Relaxed point defects in S2PBrZn4 (I-4)

Each is one defect in a periodic cell, named by the atoms that it adds and removes. Nearby atoms may have rearranged, and its site needn't be the most stable one. Unless it was free, the lattice is the bulk crystal's, which may come from another functional.

Zn in place of one P atom (Br6P5S12Zn25, charge -3), relaxed in r2SCAN:
48
Lattice="2.7735 -8.3206 -5.5255 2.7735 8.3206 -5.5255 8.3206 -2.7735 5.5255" pbc="T T T"
S 5.544 -2.701 -8.292
Zn 4.342 -3.927 -6.754
Zn 4.626 1.7 -6.365
Zn 7.078 -1.19 -6.269
Zn 4.731 -0.694 -6.232
P 11.009 -0.055 -5.559
P 5.531 5.477 -5.55
P 5.468 -5.508 -5.528
S 8.394 -2.926 -5.467
S 8.331 2.73 -5.535
Zn 6.529 0.845 -5.027
Zn 3.942 -6.724 -4.344
Zn 6.998 -4.375 -4.285
Zn 12.546 -4.397 -4.305
Zn 9.495 -1.206 -4.281
Zn 3.979 4.379 -4.256
Zn 4.777 -0.445 -3.858
Br 5.624 -8.288 -2.955
Br 10.952 -2.852 -2.917
S 8.295 -5.61 -2.799
S 2.698 -5.503 -2.844
S 8.268 0.009 -2.778
Br 11.083 2.76 -2.786
S 8.306 5.504 -2.815
Br 5.608 -2.897 -2.662
Br 5.455 2.875 -2.669
S 2.721 0.023 -2.646
Zn 9.528 -4.321 -1.272
Zn 7.105 4.202 -1.269
Zn 9.468 -9.856 -1.245
Zn 7.068 -6.828 -1.235
Zn 3.975 -4.395 -1.221
Zn 1.535 -1.312 -1.197
Zn 7.197 -1.293 -1.248
Zn 9.483 1.163 -1.246
Zn 3.951 1.331 -1.178
S 11.025 -5.576 -0.079
P 8.365 -2.806 -0.001
S 5.553 -0.027 -0.049
P 8.322 2.716 -0.048
S 11.031 5.517 -0.017
S 11.039 0.045 0.066
Zn 9.824 -7.144 1.053
Zn 6.814 -4.032 1.134
Zn 4.273 -1.595 1.145
Zn 9.917 -1.65 1.199
Zn 6.814 1.534 1.193
Br 8.275 -0.052 2.731

Zn in place of one P atom (Br6P5S12Zn25, charge -2, atomic moments summing to 0.5 μB), relaxed in r2SCAN:
48
Lattice="2.7735 -8.3206 -5.5255 2.7735 8.3206 -5.5255 8.3206 -2.7735 5.5255" pbc="T T T"
S 5.607 -2.654 -8.186
Zn 4.386 -3.93 -6.709
Zn 7.053 -1.316 -6.492
Zn 4.703 1.958 -6.23
Zn 5.239 -0.196 -5.65
P 5.503 -5.552 -5.541
S 8.409 -2.909 -5.465
S 13.817 -2.793 -5.472
P 11.007 -0.092 -5.536
P 5.546 5.493 -5.498
Zn 7.029 1.097 -4.941
Zn 3.978 -6.723 -4.314
Zn 7.014 -4.372 -4.313
Zn 3.762 -1.264 -4.326
Zn 12.566 -4.357 -4.199
Zn 9.542 -1.271 -4.231
Zn 3.998 4.403 -4.177
Br 5.666 -8.282 -2.909
S 8.342 -5.566 -2.811
S 2.767 -5.476 -2.796
Br 11.08 -2.78 -2.757
S 8.26 0.061 -2.841
Br 11.085 2.764 -2.773
S 8.326 5.495 -2.784
Br 5.579 -2.797 -2.741
S 2.652 -0.026 -2.66
Br 5.497 2.798 -2.676
Zn 7.182 -6.833 -1.268
Zn 4.036 -4.264 -1.254
Zn 9.549 -4.256 -1.295
Zn 7.185 -1.239 -1.284
Zn 9.498 -9.877 -1.209
Zn 9.467 1.206 -1.247
Zn 3.973 1.273 -1.226
Zn 7.119 4.19 -1.234
Zn 1.509 -1.306 -1.123
S 10.927 -5.676 -0.05
S 5.689 -5.478 -0.109
P 8.375 -2.747 -0.036
S 5.569 -0.019 -0.044
P 8.368 2.751 0.009
S 11.023 0.126 0.11
Zn 9.751 -7.22 1.176
Zn 6.885 -3.956 1.189
Zn 4.319 -1.587 1.173
Zn 9.888 -1.571 1.205
Zn 6.838 1.544 1.183
Br 8.282 -0.026 2.776

Br in place of one S atom (Br17P16S31Zn64, charge +1), relaxed in r2SCAN:
128
Lattice="0 -11.0941 -11.051 -11.0941 0 -11.051 11.0941 0 -11.051" pbc="T T T"
Br -2.764 -11.088 -30.389
Zn -1.2 -9.578 -28.793
P 0.002 -11.091 -27.602
Zn -4.027 -9.887 -26.406
Zn 1.515 -9.879 -26.394
Zn -1.499 -6.747 -26.403
S -2.77 -11.088 -24.859
S 2.779 -11.088 -24.86
Br 0.004 -8.314 -24.863
Zn -7.084 -9.846 -23.318
Zn -1.567 -9.826 -23.307
Zn 3.969 -9.817 -23.317
Zn -3.978 -6.816 -23.326
Zn 1.579 -6.815 -23.322
Zn -1.574 -4.317 -23.299
S 0.005 -11.086 -22.102
S 5.538 -11.089 -22.105
P -2.778 -8.317 -22.104
P 2.777 -8.313 -22.095
P 8.3 -8.283 -22.061
S -0.002 -5.556 -22.106
S 5.552 -5.542 -22.084
P 2.787 -2.805 -22.065
Zn -4.275 -9.517 -20.876
Zn 1.267 -9.519 -20.885
Zn 6.779 -9.522 -20.897
Zn -6.786 -7.101 -20.892
Zn -1.275 -7.123 -20.88
Zn 4.281 -7.113 -20.874
Zn -4.313 -3.991 -20.897
Zn 1.247 -4.01 -20.883
Zn -9.639 -9.35 -20.672
Zn -1.459 -1.752 -20.672
Br -2.777 -11.093 -19.342
Br 2.78 -11.092 -19.342
S -5.546 -8.311 -19.339
S -0.001 -8.316 -19.342
S 5.549 -8.318 -19.336
S 11.079 -8.288 -19.297
Br -8.313 -5.555 -19.345
Br -2.775 -5.534 -19.347
Br 2.766 -5.542 -19.338
S 0.018 -2.802 -19.298
Br 2.771 -0.003 -19.338
Zn -6.739 -9.562 -17.778
Zn -1.212 -9.58 -17.808
Zn 4.344 -9.588 -17.797
Zn 1.193 -7.06 -17.79
Zn 6.747 -7.053 -17.785
Zn -4.343 -7.041 -17.793
Zn -1.222 -4.059 -17.751
Zn -6.744 -4.042 -17.796
Zn 4.344 -4.036 -17.794
Zn -4.354 -1.526 -17.778
Zn -9.871 -7.033 -17.748
Zn 1.202 -1.515 -17.74
P 5.565 -11.085 -16.585
S -8.311 -8.314 -16.564
S -2.774 -8.313 -16.587
S 2.775 -8.319 -16.588
S 8.323 -8.31 -16.571
P 0.004 -5.556 -16.559
P -5.543 -5.54 -16.572
P 5.54 -5.546 -16.575
S -2.775 -2.771 -16.567
S 2.777 -2.777 -16.57
P 5.534 -0.003 -16.588
Zn -4.061 -9.869 -15.399
Zn 1.51 -9.892 -15.408
Zn -7.042 -6.744 -15.35
Zn -1.527 -6.739 -15.365
Zn 4.032 -6.748 -15.359
Zn -9.558 -4.345 -15.368
Zn 7.053 -4.344 -15.364
Zn -7.025 -1.217 -15.392
Zn 4.036 -1.2 -15.352
Zn -4.041 -4.339 -15.35
Zn 1.508 -4.342 -15.348
Zn -1.51 -1.206 -15.342
S 2.803 -11.073 -13.854
S 8.289 -0.015 -13.851
Br -5.532 -8.315 -13.808
Br 0.002 -8.328 -13.817
Br 5.543 -8.325 -13.82
S -8.312 -5.541 -13.807
S -2.773 -5.54 -13.805
S 2.771 -5.55 -13.809
S 8.32 -5.544 -13.816
Br -5.553 -2.772 -13.806
Br 0.005 -2.774 -13.811
Br 5.551 -2.769 -13.818
Zn -1.756 -9.639 -12.469
Zn -9.345 -1.458 -12.481
Zn -3.988 -6.778 -12.254
Zn -1.569 -4.268 -12.264
Zn 3.968 -4.278 -12.266
Zn -3.963 -1.266 -12.267
Zn 1.571 -1.254 -12.262
Zn 7.083 -1.25 -12.268
Zn 1.57 -6.784 -12.244
Zn -7.099 -4.306 -12.249
P 2.81 -8.308 -11.082
S 5.545 -5.548 -11.071
P 2.774 -2.767 -11.054
P 8.285 -2.79 -11.085
S -5.534 0 -11.052
S 0.006 -5.535 -11.05
P -2.766 -2.766 -11.042
Zn -1.245 -7.085 -9.831
Zn -4.271 -3.969 -9.827
Zn 1.275 -3.965 -9.828
Zn -6.782 -1.563 -9.85
Zn -1.253 -1.558 -9.832
Zn 4.275 -1.568 -9.827
Br -2.765 -5.55 -8.287
S -5.55 -2.77 -8.29
S 0.004 -2.773 -8.287
S 5.55 -2.774 -8.291
Zn -1.197 -4.035 -6.743
Zn -4.348 -1.508 -6.746
Zn 1.211 -1.513 -6.75
P 0.003 -5.529 -5.51
S -2.777 -2.774 -5.537
S 2.782 -2.772 -5.537
P -0.004 0 -5.549
Zn -1.517 -1.2 -4.356
Br -0.001 -2.767 -2.769
Br 0 -0.001 -0.011

S in place of one P atom (Br16P15S33Zn64, charge +1), relaxed in r2SCAN:
128
Lattice="0 -11.0941 -11.051 -11.0941 0 -11.051 11.0941 0 -11.051" pbc="T T T"
Br -2.736 -11.087 -30.359
S 0.011 -8.347 -30.374
Zn -1.272 -9.548 -28.891
S 0 -11.091 -27.634
S -2.766 -8.334 -27.618
S 2.759 -8.331 -27.644
Zn -4.069 -9.89 -26.407
Zn 1.543 -9.824 -26.365
Zn -1.514 -6.725 -26.418
S -2.749 -11.08 -24.886
Br 0.006 -8.357 -24.907
Zn -7.122 -9.836 -23.316
Zn -1.566 -9.837 -23.289
Zn 3.97 -9.821 -23.322
Zn -3.98 -6.807 -23.321
Zn 1.584 -6.791 -23.298
Zn -1.571 -4.277 -23.315
S -0.001 -11.092 -22.091
S 5.538 -11.092 -22.115
P -8.319 -8.323 -22.099
P -2.771 -8.315 -22.106
P 2.769 -8.321 -22.103
S 0.002 -5.537 -22.099
Zn -9.836 -9.534 -20.915
Zn -4.274 -9.529 -20.888
Zn 1.268 -9.523 -20.875
Zn 6.791 -9.51 -20.908
Zn -6.807 -7.116 -20.885
Zn -1.258 -7.117 -20.885
Zn 4.284 -7.117 -20.892
Zn -4.284 -3.98 -20.884
Zn 1.275 -3.974 -20.881
Zn -1.256 -1.563 -20.915
Br -2.773 -11.092 -19.346
S -5.544 -8.324 -19.342
S 0.001 -8.319 -19.34
S 5.546 -8.322 -19.34
Br 8.32 -5.551 -19.341
Br -2.768 -5.543 -19.342
Br 2.773 -5.541 -19.341
S -0.009 -2.747 -19.323
Br 2.737 -0.009 -19.305
Zn -6.726 -9.581 -17.787
Zn -1.201 -9.585 -17.792
Zn 4.334 -9.588 -17.799
Zn -4.341 -7.061 -17.789
Zn 1.209 -7.069 -17.792
Zn 6.741 -7.051 -17.799
Zn -9.896 -7.031 -17.797
Zn -1.2 -4.064 -17.799
Zn -6.757 -4.037 -17.793
Zn 4.347 -4.041 -17.805
Zn -4.367 -1.516 -17.782
Zn 1.268 -1.544 -17.836
P -5.537 -11.09 -16.573
P 0 -11.092 -16.577
S -2.769 -8.317 -16.582
S 2.777 -8.323 -16.58
P 0.004 -5.556 -16.579
P -5.548 -5.548 -16.581
P 5.545 -5.544 -16.573
S -2.757 -2.766 -16.59
S 2.767 -2.758 -16.568
Zn -4.025 -9.88 -15.358
Zn 1.51 -9.893 -15.361
Zn -1.504 -6.761 -15.356
Zn 4.034 -6.755 -15.362
Zn -7.052 -6.747 -15.353
Zn -4.042 -4.352 -15.352
Zn 1.513 -4.365 -15.366
Zn -9.588 -4.335 -15.357
Zn 7.057 -4.333 -15.362
Zn -7.067 -1.215 -15.359
Zn 4.066 -1.201 -15.352
Zn -1.542 -1.267 -15.315
Br -0.007 -2.737 -13.856
S -2.772 -11.092 -13.814
Br -5.551 -8.323 -13.82
Br 0.004 -8.321 -13.813
Br 5.551 -8.323 -13.819
S -8.325 -5.547 -13.816
S -2.768 -5.548 -13.815
S 2.77 -5.548 -13.813
S 8.321 -5.543 -13.815
Br -5.541 -2.773 -13.821
Br 5.543 -2.77 -13.814
S 2.747 -0.01 -13.832
Zn -1.574 -9.827 -12.274
Zn -3.975 -6.812 -12.263
Zn 1.566 -6.819 -12.266
Zn -7.121 -4.288 -12.261
Zn 3.971 -4.287 -12.261
Zn -9.523 -1.27 -12.281
Zn -3.974 -1.273 -12.278
Zn 7.119 -1.259 -12.269
Zn -1.588 -4.304 -12.242
Zn 1.561 -1.256 -12.238
P -2.772 -8.323 -11.05
S -5.547 -5.548 -11.057
S 5.547 -5.546 -11.055
P -8.322 -2.77 -11.054
P -2.772 -2.77 -11.053
P 2.769 -2.773 -11.05
S -5.537 -0.002 -11.066
S -0.002 -5.556 -11.046
P 8.317 -2.77 -11.049
Zn -6.791 -1.583 -9.859
Zn -1.274 -7.118 -9.826
Zn -4.286 -3.976 -9.844
Zn 1.259 -3.976 -9.832
Zn -1.269 -1.569 -9.825
Zn 4.279 -1.566 -9.833
Br 2.77 -5.553 -8.292
S -5.547 -2.768 -8.291
S -0.002 -2.772 -8.29
S 5.547 -2.771 -8.289
Br 2.774 -0.003 -8.295
Zn -1.214 -4.026 -6.746
Zn -4.339 -1.506 -6.744
Zn 1.197 -1.512 -6.737
P -0.005 -5.535 -5.53
S -2.776 -2.769 -5.53
S 2.771 -2.778 -5.532
P 5.534 -0.004 -5.525
Zn -1.508 -1.201 -4.311
Br -0.001 -2.776 -2.764
S 2.775 -0.001 -2.764
S 0.002 -0.001 -0.02

S in place of one Br atom (Br15P16S33Zn64, charge -1), relaxed in r2SCAN:
128
Lattice="0 -11.0941 -11.051 -11.0941 0 -11.051 11.0941 0 -11.051" pbc="T T T"
S 0.003 -8.321 -30.371
Zn -1.205 -9.589 -28.805
P -5.541 -11.089 -27.616
P 0.024 -11.077 -27.596
S -2.748 -8.308 -27.604
S 2.755 -8.335 -27.605
P -0.022 -5.565 -27.597
Zn -4.003 -9.888 -26.421
Zn 1.314 -9.728 -26.227
Zn -1.307 -6.915 -26.224
S -2.747 -11.062 -24.858
S 2.743 -11.07 -24.866
Br -5.55 -8.326 -24.856
S 0.004 -8.323 -24.862
S -2.734 -5.57 -24.866
S 2.752 -5.576 -24.858
Zn -1.402 -9.633 -23.497
Zn 1.409 -7.008 -23.5
Zn -7.108 -9.84 -23.305
Zn 3.947 -9.848 -23.294
Zn -3.939 -6.798 -23.3
Zn -1.567 -4.318 -23.294
S -0.01 -11.072 -22.125
P -8.318 -8.33 -22.093
P -2.755 -8.348 -22.127
P 2.757 -8.296 -22.128
P 8.324 -8.327 -22.091
S 0.019 -5.572 -22.125
P -2.766 -2.78 -22.097
P 2.769 -2.785 -22.095
S 0.004 -0.003 -22.093
Zn -9.832 -9.523 -20.866
Zn -4.26 -9.53 -20.899
Zn 1.27 -9.526 -20.919
Zn 6.807 -9.525 -20.874
Zn -6.8 -7.123 -20.884
Zn -1.261 -7.119 -20.923
Zn 4.267 -7.122 -20.899
Zn -4.275 -3.983 -20.881
Zn 1.25 -4.008 -20.898
Zn -1.26 -1.579 -20.875
S -5.543 -8.335 -19.339
S 0.001 -8.324 -19.349
S 5.546 -8.309 -19.334
Br -2.772 -5.552 -19.331
Br 2.772 -5.55 -19.326
Br -8.31 -5.548 -19.346
S -5.541 -2.775 -19.334
S 0.011 -2.777 -19.327
S 5.55 -2.783 -19.336
Br -2.774 -0.007 -19.339
Zn -6.778 -9.576 -17.767
Zn -1.195 -9.59 -17.802
Zn 4.352 -9.585 -17.787
Zn -4.352 -7.069 -17.783
Zn 1.19 -7.068 -17.79
Zn 6.774 -7.072 -17.758
Zn -6.744 -4.047 -17.785
Zn -1.203 -4.041 -17.784
Zn 4.349 -4.049 -17.782
Zn -4.347 -1.515 -17.771
Zn 1.202 -1.501 -17.759
Zn -9.885 -7.056 -17.749
S -2.77 -8.334 -16.581
S 2.772 -8.324 -16.576
P -5.549 -5.558 -16.568
P -0.005 -5.557 -16.568
P 5.554 -5.554 -16.565
S -8.309 -2.773 -16.577
S -2.774 -2.782 -16.569
S 2.775 -2.786 -16.568
S 8.319 -2.779 -16.576
P 5.534 -0.003 -16.572
Zn -4.047 -9.899 -15.358
Zn 1.514 -9.903 -15.358
Zn -7.086 -6.755 -15.366
Zn -1.519 -6.764 -15.357
Zn -9.568 -4.374 -15.377
Zn 7.095 -4.382 -15.351
Zn -4.044 -4.348 -15.351
Zn -1.519 -1.174 -15.369
Zn 3.996 -1.173 -15.354
Zn 4.047 -6.763 -15.347
Zn 1.5 -4.346 -15.347
Zn -7.041 -1.21 -15.35
Br -5.54 -8.326 -13.815
Br 0.001 -8.33 -13.809
S -2.773 -5.556 -13.805
S 2.777 -5.551 -13.809
Br -11.09 -2.772 -13.813
Br -5.542 -2.779 -13.808
Br 0.002 -2.783 -13.81
Br 5.55 -2.775 -13.818
S -8.317 -0.007 -13.805
S 8.321 -0.007 -13.813
Zn -3.983 -6.827 -12.261
Zn 1.577 -6.817 -12.255
Zn -7.155 -4.323 -12.259
Zn -1.565 -4.287 -12.263
Zn 3.985 -4.276 -12.265
Zn -9.529 -1.28 -12.264
Zn 7.117 -1.281 -12.265
Zn -3.932 -1.235 -12.267
Zn -1.577 -9.846 -12.25
Zn 1.574 -1.231 -12.249
S -5.544 -5.549 -11.054
S 5.549 -5.547 -11.052
P -2.767 -2.773 -11.05
P 2.772 -2.77 -11.055
S -5.539 -0.014 -11.052
S 5.555 -0.005 -11.05
S 0.004 -5.556 -11.047
Zn -1.246 -1.549 -9.859
Zn -1.261 -7.123 -9.816
Zn -4.272 -3.984 -9.835
Zn 1.272 -3.976 -9.834
Zn -6.81 -1.582 -9.836
Zn 4.285 -1.577 -9.835
Br -2.771 -5.552 -8.293
S -0.003 -2.777 -8.288
Br -8.316 -0.006 -8.292
Br -2.773 -0.009 -8.28
Br 2.779 -0.005 -8.281
Zn -1.196 -4.054 -6.722
Zn -4.353 -1.515 -6.728
Zn 1.204 -1.519 -6.738
P 0 -0.005 -5.525
Zn -1.502 -1.22 -4.303

P in place of one S atom (Br16P17S31Zn64, charge -1), relaxed in r2SCAN:
128
Lattice="0 -11.0941 -11.051 -11.0941 0 -11.051 11.0941 0 -11.051" pbc="T T T"
Zn -1.149 -9.545 -28.871
S -2.775 -8.329 -27.603
S 2.778 -8.312 -27.602
Zn -4.028 -9.883 -26.41
Zn 1.502 -9.894 -26.428
Zn -1.5 -6.749 -26.431
Br 5.539 -8.326 -24.871
S -2.768 -5.549 -24.867
Br 0 -8.322 -24.847
Zn -7.109 -9.839 -23.327
Zn -1.576 -9.834 -23.308
Zn 3.971 -9.836 -23.316
Zn -3.975 -6.812 -23.324
Zn 1.572 -6.812 -23.316
Zn -1.578 -4.282 -23.318
P -8.311 -8.346 -22.124
P -2.781 -8.321 -22.096
P 2.779 -8.319 -22.098
S -0.001 -5.546 -22.104
Zn -9.869 -9.469 -20.855
Zn -4.299 -9.52 -20.88
Zn 1.269 -9.528 -20.886
Zn 6.836 -9.525 -20.893
Zn -6.837 -7.119 -20.896
Zn -1.267 -7.116 -20.885
Zn 4.297 -7.12 -20.881
Zn -4.289 -3.972 -20.899
Zn 1.258 -3.961 -20.886
Zn -1.261 -1.538 -20.902
S -5.564 -8.32 -19.335
S 0 -8.323 -19.339
S 5.564 -8.318 -19.336
Br -2.776 -5.546 -19.342
Br 2.774 -5.544 -19.341
Br 8.291 -5.522 -19.329
S -0.003 -2.755 -19.343
Br 2.802 -0.027 -19.331
Zn -6.784 -9.582 -17.779
Zn -1.207 -9.592 -17.792
Zn 4.359 -9.58 -17.791
Zn -9.947 -7.097 -17.817
Zn -4.36 -7.065 -17.786
Zn 1.199 -7.056 -17.786
Zn 6.779 -7.062 -17.771
Zn -6.758 -4.048 -17.812
Zn -1.2 -4.022 -17.797
Zn 4.35 -4.032 -17.782
Zn -4.334 -1.498 -17.809
Zn 1.201 -1.487 -17.78
P -5.55 -11.088 -16.578
S -2.773 -8.323 -16.58
S 2.775 -8.321 -16.581
P 5.546 -5.55 -16.576
P -11.067 -5.535 -16.556
P -5.556 -5.547 -16.578
P -0.003 -5.538 -16.58
S -2.779 -2.776 -16.582
S 2.774 -2.776 -16.573
S 8.32 -2.774 -16.572
P -5.538 0.001 -16.576
P -0.026 -0.01 -16.556
Zn -4.043 -9.894 -15.356
Zn 1.508 -9.895 -15.363
Zn -7.064 -6.757 -15.359
Zn -1.509 -6.748 -15.362
Zn 4.04 -6.748 -15.356
Zn 7.057 -4.35 -15.361
Zn -4.041 -4.345 -15.37
Zn 1.511 -4.343 -15.355
Zn -7.051 -1.203 -15.373
Zn 4.036 -1.197 -15.362
Zn -9.577 -4.331 -15.346
Zn -1.516 -1.214 -15.346
S -2.776 -11.091 -13.815
Br -0.001 -8.322 -13.836
Br 5.554 -8.317 -13.822
S -8.313 -5.542 -13.801
S -2.778 -5.541 -13.824
S 2.775 -5.55 -13.814
Br -5.547 -2.774 -13.816
Br 0.004 -2.78 -13.81
Br 5.547 -2.773 -13.819
S -2.78 -0.004 -13.801
S 2.769 0 -13.814
Zn -3.989 -6.806 -12.279
Zn 1.573 -6.819 -12.251
Zn -1.568 -4.295 -12.26
Zn 3.97 -4.287 -12.261
Zn -9.532 -1.255 -12.266
Zn -3.977 -1.27 -12.255
Zn 1.573 -1.269 -12.27
Zn 7.121 -1.263 -12.267
Zn -1.578 -9.827 -12.247
Zn -7.121 -4.282 -12.247
P -2.786 -8.297 -11.071
S -0.005 -5.545 -11.083
S 5.55 -5.549 -11.062
P 2.768 -2.776 -11.05
P 8.323 -2.772 -11.052
S 0.002 -0.005 -11.051
S 5.545 -0.003 -11.059
S -5.547 -5.542 -11.047
P -8.322 -2.763 -11.049
P -2.776 -2.783 -11.049
S -5.545 -0.007 -11.05
Zn -1.227 -7.172 -9.805
Zn -4.27 -3.989 -9.809
Zn 1.263 -4.013 -9.848
Zn -6.824 -1.559 -9.811
Zn -1.259 -1.589 -9.835
Zn 4.288 -1.579 -9.844
P -0.001 -8.319 -8.286
Br 2.807 -5.517 -8.303
S -5.547 -2.772 -8.285
S 0.004 -2.791 -8.291
S 5.55 -2.773 -8.292
Br -2.775 -0.005 -8.293
Br 2.779 -0.001 -8.29
Br 8.292 -0.032 -8.304
Zn -1.204 -4.064 -6.733
Zn -4.352 -1.518 -6.724
Zn 1.196 -1.526 -6.74
S 2.78 -2.772 -5.533
P -0.002 -0.007 -5.528
Zn -1.513 -1.205 -4.303
Br -0.004 -2.768 -2.76
S 2.778 -0.007 -2.775
S 0.007 -0.002 -0.031
